Relaxed point defects in Hf7ZrO16 (P-1)

Each is one defect in a periodic cell, named by the atoms that it adds and removes. Nearby atoms may have rearranged, and its site needn't be the most stable one. Unless it was free, the lattice is the bulk crystal's, which may come from another functional.

V in place of one Zr atom (Hf28O64VZr3, charge -2, atomic moments summing to 2.7 μB), loosely relaxed in HSE06:
96
Lattice="5.1109 -3.9382 -7.9499 -6.3198 -8.2262 0.003 -5.5709 4.271 -7.9427" pbc="T T T"
O -4.375 -5.315 -15.054
O -1.21 -1.196 -15.056
O -7.096 -6.063 -14.011
O -3.701 -1.968 -14.029
Hf -3.64 -4.01 -13.642
Hf -0.501 0.073 -13.645
O -2.511 -5.74 -13.039
O 0.634 -1.624 -13.033
Hf -6.578 -5.011 -12.213
Hf -3.489 -0.933 -12.227
O -5.649 -7.059 -12.029
O -2.491 -2.983 -11.998
O -4.49 -4.779 -11.788
O -1.351 -0.667 -11.824
Hf -3.546 -6.792 -11.638
Hf -0.419 -2.699 -11.643
O 1.521 -3.357 -11.062
O -1.631 -7.456 -11.036
O -6.984 -3.386 -11.03
O -3.798 0.752 -11.049
O -7.655 -6.109 -10.818
O -4.486 -2.009 -10.802
Hf -6.529 -7.793 -10.211
Hf -3.35 -3.692 -10.191
O -4.314 -8.179 -10.037
O -9.669 -4.102 -10.017
O -1.16 -4.073 -10.035
O -6.498 0.028 -10.04
O -3.064 -5.774 -9.812
O 0.085 -1.662 -9.835
Zr -6.201 -2.071 -9.674
Zr 2.295 -2.075 -9.658
Hf -3.04 2.04 -9.678
Hf -0.841 -6.16 -9.615
O 0.28 -7.872 -9.063
O 3.418 -3.785 -9.064
O -1.904 0.35 -9.063
O -5.057 -3.781 -9.045
O -5.768 -6.511 -8.819
O -2.588 -2.378 -8.831
Hf -3.819 -7.175 -8.213
Hf -9.171 -3.052 -8.214
Hf -0.657 -3.078 -8.192
Hf -6.003 1.067 -8.222
O -8.209 -5.092 -8.057
O 0.31 -5.073 -8.146
O -2.876 -9.213 -8.032
O -5.037 -0.98 -8.047
O -1.76 -6.966 -7.881
O -3.902 1.302 -7.856
O -7.062 -2.815 -7.828
O 1.428 -2.793 -7.808
Hf -0.757 -8.911 -7.65
Hf -6.116 -4.847 -7.672
Hf -2.947 -0.73 -7.681
Hf 2.327 -4.87 -7.649
O -4.194 -5.507 -7.077
O -1.013 -1.368 -7.076
O -1.773 -4.049 -6.862
O -4.867 -8.235 -6.823
O -10.204 -4.111 -6.813
O -7.03 -0.036 -6.849
V -0.776 -5.792 -6.289
Hf -3.732 -9.943 -6.225
Zr -9.078 -5.829 -6.219
Hf -5.918 -1.717 -6.228
O -6.861 -6.222 -6.051
O -3.719 -2.099 -6.06
O -5.628 -3.817 -5.853
O 2.891 -3.792 -5.861
O -2.466 0.293 -5.854
O -0.228 -7.988 -5.839
Hf -3.401 -4.229 -5.687
Hf -0.252 -0.092 -5.685
O 0.881 -1.774 -5.084
O -2.374 -5.883 -5.016
O 0.225 -4.528 -4.856
O -2.964 -8.651 -4.849
O -8.308 -4.533 -4.824
O -5.159 -0.426 -4.841
Hf -6.37 -5.18 -4.221
Hf -3.221 -1.094 -4.244
O -5.437 -7.237 -4.069
O -2.276 -3.117 -4.081
O -1.13 -0.826 -3.877
O -4.326 -4.918 -3.82
Hf -3.346 -6.976 -3.706
Hf -0.155 -2.92 -3.744
O -7.42 -6.276 -2.854
O -4.265 -2.16 -2.865
Hf -3.141 -3.857 -2.263
Hf -6.304 -7.984 -2.235
O -2.851 -5.951 -1.878
O 0.325 -1.844 -1.894
O -5.534 -6.683 -0.859
O -2.363 -2.572 -0.879

V in place of one Zr atom (Hf28O64VZr3, charge -3, atomic moments summing to 2 μB), loosely relaxed in HSE06:
96
Lattice="5.1109 -3.9382 -7.9499 -6.3198 -8.2262 0.003 -5.5709 4.271 -7.9427" pbc="T T T"
O -1.209 -1.203 -15.054
O -4.372 -5.327 -15.047
O -7.092 -6.066 -14.012
O -3.707 -1.972 -14.027
Hf -3.641 -4.015 -13.639
Hf -0.487 0.061 -13.635
O -2.508 -5.729 -13.027
O 0.625 -1.598 -13.002
Hf -6.578 -5.015 -12.217
Hf -3.492 -0.935 -12.227
O -5.643 -7.056 -12.033
O -2.491 -2.984 -11.992
O -4.493 -4.775 -11.785
O -1.374 -0.665 -11.813
Hf -0.409 -2.683 -11.653
Hf -3.538 -6.808 -11.631
O 1.522 -3.36 -11.053
O -3.801 0.748 -11.057
O -1.616 -7.447 -11.008
O -6.987 -3.391 -11.037
O -7.661 -6.127 -10.851
O -4.488 -2.009 -10.803
Hf -6.53 -7.79 -10.214
Hf -3.358 -3.694 -10.183
O -4.318 -8.174 -10.014
O -9.691 -4.092 -10.041
O -1.165 -4.076 -10.029
O -6.5 0.027 -10.04
O -3.064 -5.768 -9.8
O 0.084 -1.664 -9.83
Zr -6.204 -2.081 -9.673
Zr 2.295 -2.068 -9.656
Hf -3.04 2.046 -9.674
Hf -0.837 -6.154 -9.604
O 0.293 -7.868 -9.05
O 3.416 -3.784 -9.052
O -1.901 0.348 -9.066
O -5.067 -3.781 -9.036
O -5.775 -6.514 -8.815
O -2.59 -2.372 -8.837
Hf -3.825 -7.164 -8.205
O -8.191 -5.102 -8.213
Hf -9.158 -3.072 -8.214
Hf -0.662 -3.079 -8.194
Hf -5.997 1.062 -8.222
O 0.316 -5.072 -8.135
O -2.874 -9.218 -8.027
O -5.041 -0.989 -8.044
O -1.757 -6.969 -7.876
O -3.913 1.274 -7.878
O -7.058 -2.799 -7.819
O 1.429 -2.795 -7.805
Hf -6.158 -4.846 -7.652
Hf -2.945 -0.722 -7.678
Hf -0.752 -8.916 -7.648
Hf 2.335 -4.877 -7.642
O -4.201 -5.5 -7.072
O -1.004 -1.369 -7.089
O -1.779 -4.049 -6.868
O -4.868 -8.239 -6.825
O -10.221 -4.119 -6.849
O -7.03 -0.036 -6.846
Zr -9.05 -5.798 -6.267
V -0.778 -5.796 -6.291
Hf -3.729 -9.945 -6.226
Hf -5.918 -1.719 -6.223
O -6.834 -6.23 -6.051
O -3.724 -2.104 -6.061
O 2.896 -3.793 -5.863
O -0.226 -7.979 -5.842
O -5.627 -3.811 -5.836
O -2.448 0.266 -5.848
Hf -3.407 -4.228 -5.69
Hf -0.262 -0.087 -5.685
O 0.881 -1.773 -5.084
O -2.378 -5.88 -5.017
O -2.964 -8.648 -4.857
O 0.221 -4.53 -4.862
O -8.297 -4.526 -4.755
O -5.153 -0.42 -4.846
Hf -3.213 -1.083 -4.254
Hf -6.388 -5.172 -4.214
O -5.439 -7.232 -4.067
O -2.274 -3.113 -4.084
O -1.124 -0.825 -3.864
O -4.331 -4.912 -3.813
Hf -3.348 -6.979 -3.707
Hf -0.152 -2.923 -3.747
O -4.264 -2.158 -2.866
O -7.415 -6.278 -2.839
Hf -3.142 -3.855 -2.267
Hf -6.306 -7.984 -2.234
O -2.852 -5.955 -1.882
O 0.318 -1.846 -1.898
O -5.531 -6.673 -0.864
O -2.361 -2.572 -0.882
